Relaxed structures from a DFT study of the reaction N (adatom) + Si (top layer) → N (top layer) + Si (adatom) (an adatom's exchange into the top layer) on clean Si(001)-2×1, strained by −3.0% in its plane

They can include metastable forms and reference structures, such as a clean host or a free molecule. Learned potentials proposed many of the starting structures, and made any amorphous part.

A slab (H32NSi112, net moment 1 μB), relaxed in r2SCAN+rVV10 with the first 64 atoms held:
145
Lattice="14.9135 0 0 0 14.9135 0 0 0 22.5" pbc="T T F"
H 1.864 0.753 6
H 5.593 0.753 6
H 9.321 0.753 6
H 13.049 0.753 6
H 1.864 2.975 6
H 5.593 2.975 6
H 9.321 2.975 6
H 13.049 2.975 6
H 1.864 4.482 6
H 5.593 4.482 6
H 9.321 4.482 6
H 13.049 4.482 6
H 1.864 6.704 6
H 5.593 6.704 6
H 9.321 6.704 6
H 13.049 6.704 6
H 1.864 8.21 6
H 5.593 8.21 6
H 9.321 8.21 6
H 13.049 8.21 6
H 1.864 10.432 6
H 5.593 10.432 6
H 9.321 10.432 6
H 13.049 10.432 6
H 1.864 11.938 6
H 5.593 11.938 6
H 9.321 11.938 6
H 13.049 11.938 6
H 1.864 14.16 6
H 5.593 14.16 6
H 9.321 14.16 6
H 13.049 14.16 6
Si 1.864 1.864 6.993
Si 5.593 1.864 6.993
Si 9.321 1.864 6.993
Si 13.049 1.864 6.993
Si 1.864 5.593 6.993
Si 5.593 5.593 6.993
Si 9.321 5.593 6.993
Si 13.049 5.593 6.993
Si 1.864 9.321 6.993
Si 5.593 9.321 6.993
Si 9.321 9.321 6.993
Si 13.049 9.321 6.993
Si 1.864 13.049 6.993
Si 5.593 13.049 6.993
Si 9.321 13.049 6.993
Si 13.049 13.049 6.993
Si 0 1.864 8.38
Si 3.728 1.864 8.38
Si 7.457 1.864 8.38
Si 11.185 1.864 8.38
Si 0 5.593 8.38
Si 3.728 5.593 8.38
Si 7.457 5.593 8.38
Si 11.185 5.593 8.38
Si 0 9.321 8.38
Si 3.728 9.321 8.38
Si 7.457 9.321 8.38
Si 11.185 9.321 8.38
Si 0 13.049 8.38
Si 3.728 13.049 8.38
Si 7.457 13.049 8.38
Si 11.185 13.049 8.38
Si 3.784 0.004 9.76
Si 14.898 0.004 9.759
Si 3.747 3.728 9.767
Si 7.394 3.729 9.771
Si 11.202 3.728 9.766
Si 14.85 3.728 9.77
Si 3.784 7.452 9.76
Si 7.448 7.461 9.773
Si 11.233 7.459 9.776
Si 14.898 7.453 9.758
Si 3.75 11.185 9.763
Si 7.407 11.185 9.775
Si 11.202 11.185 9.768
Si 14.854 11.185 9.765
Si 7.448 14.91 9.773
Si 11.233 14.911 9.776
Si 1.886 0.004 11.06
Si 1.839 3.728 11.063
Si 9.297 3.729 11.066
Si 1.886 7.453 11.06
Si 9.342 7.484 11.103
Si 1.844 11.185 11.058
Si 9.306 11.186 11.088
Si 9.342 14.888 11.103
Si 5.613 0.017 11.225
Si 13.083 0.014 11.228
Si 5.562 3.728 11.249
Si 13.018 3.728 11.247
Si 5.613 7.439 11.225
Si 13.084 7.442 11.228
Si 5.567 11.185 11.239
Si 13.023 11.185 11.238
Si 1.863 1.864 12.428
Si 9.32 1.865 12.434
Si 1.863 5.592 12.427
Si 9.32 5.595 12.434
Si 1.864 9.32 12.417
Si 1.864 13.051 12.417
Si 9.339 9.354 12.492
Si 9.338 13.019 12.492
Si 5.56 9.3 12.639
Si 13.068 9.303 12.642
Si 5.56 13.07 12.639
Si 13.067 13.067 12.643
Si 5.595 1.864 12.678
Si 13.046 1.866 12.677
Si 5.595 5.592 12.68
Si 13.047 5.59 12.677
Si 3.641 1.747 13.977
Si 11.097 1.751 13.986
Si 0.085 1.981 13.977
Si 7.544 1.992 13.986
Si 0.085 5.471 13.978
Si 7.545 5.461 13.986
Si 3.64 5.712 13.977
Si 11.097 5.706 13.984
Si 3.632 9.198 13.97
Si 11.157 9.171 13.984
Si 7.481 9.336 13.961
Si 0.089 9.432 13.959
Si 0.09 12.936 13.96
Si 7.48 13.03 13.962
Si 3.632 13.176 13.971
Si 11.156 13.199 13.984
Si 0.992 0 14.717
Si 8.471 0.034 14.736
Si 2.737 3.73 14.72
Si 10.189 3.728 14.725
Si 8.475 7.418 14.732
Si 0.991 7.453 14.716
Si 2.736 11.187 14.707
Si 10.651 11.185 14.99
Si 7.844 11.183 15.369
Si 3.194 0.002 15.516
Si 10.668 0.011 15.532
Si 0.535 3.726 15.513
Si 7.988 3.726 15.527
Si 10.67 7.445 15.531
Si 3.193 7.457 15.515
Si 0.528 11.184 15.493
N 9.38 11.183 16.019

A slab (H32NSi112, net moment 1 μB), relaxed in r2SCAN+rVV10 with the first 64 atoms held:
145
Lattice="14.9135 0 0 0 14.9135 0 0 0 22.5" pbc="T T F"
H 1.864 0.753 6
H 5.593 0.753 6
H 9.321 0.753 6
H 13.049 0.753 6
H 1.864 2.975 6
H 5.593 2.975 6
H 9.321 2.975 6
H 13.049 2.975 6
H 1.864 4.482 6
H 5.593 4.482 6
H 9.321 4.482 6
H 13.049 4.482 6
H 1.864 6.704 6
H 5.593 6.704 6
H 9.321 6.704 6
H 13.049 6.704 6
H 1.864 8.21 6
H 5.593 8.21 6
H 9.321 8.21 6
H 13.049 8.21 6
H 1.864 10.432 6
H 5.593 10.432 6
H 9.321 10.432 6
H 13.049 10.432 6
H 1.864 11.938 6
H 5.593 11.938 6
H 9.321 11.938 6
H 13.049 11.938 6
H 1.864 14.16 6
H 5.593 14.16 6
H 9.321 14.16 6
H 13.049 14.16 6
Si 1.864 1.864 6.993
Si 5.593 1.864 6.993
Si 9.321 1.864 6.993
Si 13.049 1.864 6.993
Si 1.864 5.593 6.993
Si 5.593 5.593 6.993
Si 9.321 5.593 6.993
Si 13.049 5.593 6.993
Si 1.864 9.321 6.993
Si 5.593 9.321 6.993
Si 9.321 9.321 6.993
Si 13.049 9.321 6.993
Si 1.864 13.049 6.993
Si 5.593 13.049 6.993
Si 9.321 13.049 6.993
Si 13.049 13.049 6.993
Si 0 1.864 8.38
Si 3.728 1.864 8.38
Si 7.457 1.864 8.38
Si 11.185 1.864 8.38
Si 0 5.593 8.38
Si 3.728 5.593 8.38
Si 7.457 5.593 8.38
Si 11.185 5.593 8.38
Si 0 9.321 8.38
Si 3.728 9.321 8.38
Si 7.457 9.321 8.38
Si 11.185 9.321 8.38
Si 0 13.049 8.38
Si 3.728 13.049 8.38
Si 7.457 13.049 8.38
Si 11.185 13.049 8.38
Si 3.77 3.719 9.747
Si 11.268 3.72 9.749
Si 3.729 7.465 9.748
Si 3.762 0.006 9.782
Si 7.404 0.004 9.783
Si 11.181 0.005 9.784
Si 14.847 0 9.771
Si 7.447 3.73 9.76
Si 14.904 3.725 9.758
Si 7.416 7.453 9.772
Si 11.222 7.468 9.753
Si 14.855 7.459 9.767
Si 3.793 11.182 9.778
Si 7.435 11.18 9.774
Si 11.214 11.176 9.79
Si 14.884 11.186 9.764
Si 9.372 3.707 11.03
Si 1.841 0.003 11.063
Si 9.283 0.029 11.121
Si 1.887 3.726 11.066
Si 1.84 7.459 11.067
Si 9.334 7.469 11.06
Si 1.878 11.191 11.058
Si 9.311 11.156 11.12
Si 5.595 3.697 11.195
Si 13.094 3.71 11.229
Si 5.548 7.483 11.198
Si 13.028 7.463 11.243
Si 13.066 11.19 11.245
Si 13.012 14.912 11.248
Si 5.584 0.022 11.279
Si 5.629 11.184 11.267
Si 1.863 1.864 12.432
Si 1.874 5.593 12.428
Si 9.491 5.577 12.352
Si 1.852 9.329 12.422
Si 9.301 13.048 12.448
Si 1.858 13.052 12.425
Si 9.293 1.916 12.485
Si 5.458 5.588 12.548
Si 9.296 9.273 12.508
Si 13.085 5.576 12.638
Si 5.621 1.908 12.719
Si 13.039 1.861 12.678
Si 5.58 9.294 12.691
Si 13.04 9.33 12.676
Si 13.032 13.049 12.684
Si 5.597 13.056 12.694
Si 7.528 5.599 13.524
Si 0.079 1.738 13.977
Si 3.641 1.993 13.981
Si 11.1 2.008 13.994
Si 11.18 5.44 13.969
Si 3.629 5.469 14.007
Si 0.096 5.698 13.967
Si 0.078 9.201 13.976
Si 3.622 9.447 13.974
Si 11.095 9.407 13.995
Si 3.634 12.935 13.975
Si 11.075 12.948 13.987
Si 0.079 13.162 13.974
Si 7.54 13.178 14.012
Si 7.565 2.005 14.074
Si 7.487 9.115 14.076
Si 2.739 0.007 14.72
Si 10.194 0.032 14.736
Si 0.988 3.715 14.723
Si 2.726 7.463 14.72
Si 0.985 11.181 14.722
Si 8.427 11.153 14.797
Si 8.558 3.988 15.066
Si 8.436 7.174 15.114
Si 10.748 7.406 15.107
N 7.78 5.553 15.319
Si 7.999 0.094 15.484
Si 3.189 3.718 15.536
Si 0.523 7.447 15.506
Si 3.189 11.191 15.517
Si 10.642 11.178 15.492
Si 0.536 14.907 15.51
Si 10.849 3.75 15.576

A slab (H32NSi112, net moment 1 μB), relaxed in r2SCAN+rVV10 with the first 64 atoms held:
145
Lattice="14.9135 0 0 0 14.9135 0 0 0 22.5" pbc="T T F"
H 1.864 0.753 6
H 5.593 0.753 6
H 9.321 0.753 6
H 13.049 0.753 6
H 1.864 2.975 6
H 5.593 2.975 6
H 9.321 2.975 6
H 13.049 2.975 6
H 1.864 4.482 6
H 5.593 4.482 6
H 9.321 4.482 6
H 13.049 4.482 6
H 1.864 6.704 6
H 5.593 6.704 6
H 9.321 6.704 6
H 13.049 6.704 6
H 1.864 8.21 6
H 5.593 8.21 6
H 9.321 8.21 6
H 13.049 8.21 6
H 1.864 10.432 6
H 5.593 10.432 6
H 9.321 10.432 6
H 13.049 10.432 6
H 1.864 11.938 6
H 5.593 11.938 6
H 9.321 11.938 6
H 13.049 11.938 6
H 1.864 14.16 6
H 5.593 14.16 6
H 9.321 14.16 6
H 13.049 14.16 6
Si 1.864 1.864 6.993
Si 5.593 1.864 6.993
Si 9.321 1.864 6.993
Si 13.049 1.864 6.993
Si 1.864 5.593 6.993
Si 5.593 5.593 6.993
Si 9.321 5.593 6.993
Si 13.049 5.593 6.993
Si 1.864 9.321 6.993
Si 5.593 9.321 6.993
Si 9.321 9.321 6.993
Si 13.049 9.321 6.993
Si 1.864 13.049 6.993
Si 5.593 13.049 6.993
Si 9.321 13.049 6.993
Si 13.049 13.049 6.993
Si 0 1.864 8.38
Si 3.728 1.864 8.38
Si 7.457 1.864 8.38
Si 11.185 1.864 8.38
Si 0 5.593 8.38
Si 3.728 5.593 8.38
Si 7.457 5.593 8.38
Si 11.185 5.593 8.38
Si 0 9.321 8.38
Si 3.728 9.321 8.38
Si 7.457 9.321 8.38
Si 11.185 9.321 8.38
Si 0 13.049 8.38
Si 3.728 13.049 8.38
Si 7.457 13.049 8.38
Si 11.185 13.049 8.38
Si 3.766 7.447 9.749
Si 3.725 11.19 9.747
Si 3.764 3.735 9.777
Si 7.408 3.733 9.783
Si 11.182 3.734 9.783
Si 14.858 3.731 9.763
Si 11.258 7.45 9.757
Si 7.448 7.459 9.766
Si 14.89 7.456 9.767
Si 7.413 11.188 9.771
Si 11.223 11.202 9.756
Si 14.861 11.184 9.76
Si 3.795 14.906 9.776
Si 7.439 14.907 9.776
Si 11.218 14.904 9.787
Si 14.882 14.911 9.767
Si 1.88 0.003 11.057
Si 1.848 3.731 11.06
Si 9.286 3.792 11.127
Si 1.881 7.459 11.066
Si 9.366 7.473 11.05
Si 1.839 11.182 11.07
Si 9.327 11.235 11.057
Si 9.319 14.891 11.119
Si 13.025 3.739 11.229
Si 5.592 7.42 11.199
Si 13.078 7.452 11.247
Si 5.543 11.186 11.194
Si 13.042 11.173 11.231
Si 5.584 3.751 11.273
Si 5.631 14.888 11.265
Si 13.061 14.896 11.251
Si 1.865 1.866 12.421
Si 9.293 1.876 12.43
Si 1.863 5.593 12.426
Si 1.86 9.318 12.44
Si 9.482 9.365 12.359
Si 1.863 13.055 12.42
Si 9.29 5.67 12.507
Si 9.313 13.051 12.55
Si 13.08 1.871 12.644
Si 5.464 9.304 12.564
Si 5.576 1.86 12.667
Si 5.626 5.628 12.725
Si 13.041 5.587 12.677
Si 13.043 9.318 12.669
Si 5.589 12.985 12.686
Si 13.053 13.023 12.674
Si 7.536 9.182 13.533
Si 11.123 1.867 13.917
Si 3.635 1.737 13.975
Si 7.517 1.935 13.97
Si 0.095 1.982 13.975
Si 0.083 5.469 13.97
Si 3.639 5.711 13.975
Si 11.112 5.762 14.006
Si 3.626 9.18 14.01
Si 11.129 9.321 14.001
Si 0.073 9.432 13.978
Si 0.09 12.917 13.976
Si 11.135 12.872 14.018
Si 3.632 13.152 13.969
Si 7.561 5.711 14.103
Si 7.484 12.668 14.076
Si 2.741 3.725 14.717
Si 10.178 3.802 14.747
Si 0.977 7.45 14.723
Si 2.73 11.173 14.724
Si 0.986 14.903 14.713
Si 8.234 14.766 14.751
Si 8.579 7.676 15.075
Si 8.636 10.823 15.126
Si 10.519 14.856 15.051
N 7.838 9.286 15.313
Si 0.538 3.728 15.51
Si 7.979 3.758 15.459
Si 3.179 7.431 15.536
Si 10.874 7.535 15.531
Si 10.922 11.094 15.544
Si 0.529 11.174 15.517
Si 3.191 14.901 15.508

A slab (H32NSi112, net moment 1 μB), relaxed in r2SCAN+rVV10 with the first 64 atoms held:
145
Lattice="14.9135 0 0 0 14.9135 0 0 0 25" pbc="T T F"
H 1.864 0.753 6
H 5.593 0.753 6
H 9.321 0.753 6
H 13.049 0.753 6
H 1.864 2.975 6
H 5.593 2.975 6
H 9.321 2.975 6
H 13.049 2.975 6
H 1.864 4.482 6
H 5.593 4.482 6
H 9.321 4.482 6
H 13.049 4.482 6
H 1.864 6.704 6
H 5.593 6.704 6
H 9.321 6.704 6
H 13.049 6.704 6
H 1.864 8.21 6
H 5.593 8.21 6
H 9.321 8.21 6
H 13.049 8.21 6
H 1.864 10.432 6
H 5.593 10.432 6
H 9.321 10.432 6
H 13.049 10.432 6
H 1.864 11.938 6
H 5.593 11.938 6
H 9.321 11.938 6
H 13.049 11.938 6
H 1.864 14.16 6
H 5.593 14.16 6
H 9.321 14.16 6
H 13.049 14.16 6
Si 1.864 1.864 6.993
Si 5.593 1.864 6.993
Si 9.321 1.864 6.993
Si 13.049 1.864 6.993
Si 1.864 5.593 6.993
Si 5.593 5.593 6.993
Si 9.321 5.593 6.993
Si 13.049 5.593 6.993
Si 1.864 9.321 6.993
Si 5.593 9.321 6.993
Si 9.321 9.321 6.993
Si 13.049 9.321 6.993
Si 1.864 13.049 6.993
Si 5.593 13.049 6.993
Si 9.321 13.049 6.993
Si 13.049 13.049 6.993
Si 0 1.864 8.38
Si 3.728 1.864 8.38
Si 7.457 1.864 8.38
Si 11.185 1.864 8.38
Si 0 5.593 8.38
Si 3.728 5.593 8.38
Si 7.457 5.593 8.38
Si 11.185 5.593 8.38
Si 0 9.321 8.38
Si 3.728 9.321 8.38
Si 7.457 9.321 8.38
Si 11.185 9.321 8.38
Si 0 13.049 8.38
Si 3.728 13.049 8.38
Si 7.457 13.049 8.38
Si 11.185 13.049 8.38
Si 3.784 0.005 9.76
Si 14.898 0.004 9.758
Si 3.747 3.728 9.767
Si 7.394 3.729 9.77
Si 11.201 3.728 9.767
Si 14.849 3.728 9.77
Si 3.784 7.452 9.76
Si 7.449 7.46 9.773
Si 11.233 7.459 9.776
Si 14.898 7.453 9.758
Si 3.75 11.185 9.763
Si 7.407 11.185 9.775
Si 11.203 11.185 9.768
Si 14.854 11.185 9.765
Si 7.449 14.91 9.773
Si 11.233 14.911 9.776
Si 1.886 0.005 11.059
Si 1.839 3.729 11.063
Si 9.296 3.727 11.067
Si 1.886 7.454 11.06
Si 9.342 7.483 11.104
Si 1.845 11.186 11.059
Si 9.307 11.185 11.087
Si 9.342 14.887 11.104
Si 5.613 0.017 11.225
Si 13.084 0.015 11.227
Si 5.562 3.728 11.249
Si 13.017 3.728 11.247
Si 5.613 7.439 11.225
Si 13.084 7.441 11.227
Si 5.567 11.185 11.239
Si 13.024 11.185 11.238
Si 1.863 1.865 12.427
Si 9.321 1.863 12.436
Si 1.862 5.593 12.426
Si 9.32 5.593 12.434
Si 1.865 9.32 12.418
Si 1.866 13.052 12.418
Si 9.339 9.354 12.492
Si 9.34 13.016 12.491
Si 5.561 9.3 12.638
Si 13.069 9.302 12.641
Si 5.561 13.07 12.639
Si 13.069 13.068 12.642
Si 5.594 1.864 12.679
Si 13.046 1.865 12.677
Si 5.594 5.592 12.679
Si 13.046 5.59 12.677
Si 3.64 1.746 13.977
Si 11.098 1.751 13.987
Si 0.085 1.981 13.977
Si 7.543 1.994 13.987
Si 0.085 5.471 13.978
Si 7.544 5.462 13.987
Si 3.639 5.711 13.976
Si 11.097 5.705 13.985
Si 3.634 9.197 13.971
Si 11.158 9.171 13.983
Si 7.481 9.339 13.961
Si 0.09 9.432 13.959
Si 0.09 12.935 13.96
Si 7.481 13.031 13.96
Si 3.633 13.174 13.971
Si 11.158 13.2 13.982
Si 0.994 -0.001 14.715
Si 8.471 0.036 14.734
Si 2.735 3.728 14.719
Si 10.19 3.729 14.727
Si 8.471 7.421 14.735
Si 0.993 7.453 14.715
Si 2.737 11.186 14.709
Si 10.658 11.186 14.988
Si 7.844 11.186 15.371
Si 3.195 0.001 15.516
Si 10.668 0.01 15.531
Si 0.533 3.726 15.513
Si 7.988 3.728 15.527
Si 10.668 7.446 15.53
Si 3.194 7.456 15.515
Si 0.529 11.184 15.493
N 9.383 11.186 16.01

A slab (H32NSi112, net moment 1 μB), relaxed in r2SCAN+rVV10 with the first 64 atoms held:
145
Lattice="14.9135 0 0 0 14.9135 0 0 0 25" pbc="T T F"
H 1.864 0.753 6
H 5.593 0.753 6
H 9.321 0.753 6
H 13.049 0.753 6
H 1.864 2.975 6
H 5.593 2.975 6
H 9.321 2.975 6
H 13.049 2.975 6
H 1.864 4.482 6
H 5.593 4.482 6
H 9.321 4.482 6
H 13.049 4.482 6
H 1.864 6.704 6
H 5.593 6.704 6
H 9.321 6.704 6
H 13.049 6.704 6
H 1.864 8.21 6
H 5.593 8.21 6
H 9.321 8.21 6
H 13.049 8.21 6
H 1.864 10.432 6
H 5.593 10.432 6
H 9.321 10.432 6
H 13.049 10.432 6
H 1.864 11.938 6
H 5.593 11.938 6
H 9.321 11.938 6
H 13.049 11.938 6
H 1.864 14.16 6
H 5.593 14.16 6
H 9.321 14.16 6
H 13.049 14.16 6
Si 1.864 1.864 6.993
Si 5.593 1.864 6.993
Si 9.321 1.864 6.993
Si 13.049 1.864 6.993
Si 1.864 5.593 6.993
Si 5.593 5.593 6.993
Si 9.321 5.593 6.993
Si 13.049 5.593 6.993
Si 1.864 9.321 6.993
Si 5.593 9.321 6.993
Si 9.321 9.321 6.993
Si 13.049 9.321 6.993
Si 1.864 13.049 6.993
Si 5.593 13.049 6.993
Si 9.321 13.049 6.993
Si 13.049 13.049 6.993
Si 0 1.864 8.38
Si 3.728 1.864 8.38
Si 7.457 1.864 8.38
Si 11.185 1.864 8.38
Si 0 5.593 8.38
Si 3.728 5.593 8.38
Si 7.457 5.593 8.38
Si 11.185 5.593 8.38
Si 0 9.321 8.38
Si 3.728 9.321 8.38
Si 7.457 9.321 8.38
Si 11.185 9.321 8.38
Si 0 13.049 8.38
Si 3.728 13.049 8.38
Si 7.457 13.049 8.38
Si 11.185 13.049 8.38
Si 3.711 11.18 9.743
Si 7.384 11.183 9.747
Si 11.242 11.173 9.732
Si 3.776 0.007 9.761
Si 7.441 0 9.767
Si 11.24 0.005 9.766
Si 14.89 0 9.765
Si 3.773 3.726 9.783
Si 7.41 3.726 9.787
Si 11.18 3.721 9.788
Si 14.86 3.734 9.765
Si 3.796 7.463 9.778
Si 7.454 7.464 9.781
Si 11.235 7.462 9.785
Si 14.88 7.462 9.778
Si 14.86 11.179 9.757
Si 9.322 11.126 10.968
Si 1.879 0 11.066
Si 1.852 3.734 11.059
Si 9.283 3.687 11.138
Si 1.884 7.459 11.063
Si 9.346 7.466 11.115
Si 1.831 11.186 11.074
Si 9.344 14.896 11.072
Si 5.607 0.041 11.223
Si 13.024 3.754 11.234
Si 5.524 11.177 11.186
Si 13.042 11.16 11.227
Si 13.069 14.909 11.24
Si 5.595 3.727 11.291
Si 5.637 7.48 11.262
Si 13.059 7.48 11.275
Si 9.412 12.964 12.305
Si 1.87 1.87 12.419
Si 1.864 5.594 12.427
Si 1.852 9.318 12.433
Si 1.852 13.054 12.437
Si 9.275 1.786 12.512
Si 9.313 5.588 12.462
Si 9.374 9.364 12.46
Si 13.087 1.883 12.638
Si 13.074 13.019 12.632
Si 5.478 13.054 12.566
Si 5.623 1.848 12.742
Si 5.602 5.62 12.698
Si 13.036 5.606 12.693
Si 12.998 9.344 12.725
Si 5.588 9.374 12.681
Si 7.519 12.851 13.619
Si 11.146 1.891 13.933
Si 7.555 9.71 13.936
Si 11.116 12.932 13.915
Si 3.633 1.752 13.979
Si 0.099 1.993 13.969
Si 0.087 5.481 13.975
Si 7.554 5.624 14.007
Si 3.639 5.729 13.982
Si 11.087 5.775 14.008
Si 3.634 9.22 13.974
Si 0.068 9.447 13.984
Si 0.07 12.922 13.987
Si 3.623 13.179 13.992
Si 7.558 1.804 14.124
Si 11.048 9.469 14.09
N 7.723 11.347 14.604
Si 2.741 3.743 14.722
Si 0.982 7.469 14.724
Si 2.721 11.193 14.723
Si 0.97 14.91 14.715
Si 10.18 3.804 14.763
Si 8.449 7.697 14.809
Si 10.547 14.863 15.022
Si 8.243 14.509 15.149
Si 3.172 0.015 15.521
Si 0.537 3.736 15.512
Si 7.984 3.749 15.471
Si 3.188 7.474 15.515
Si 10.655 7.58 15.473
Si 0.521 11.185 15.527
Si 11.155 11.294 15.655
Si 8.887 12.073 15.678
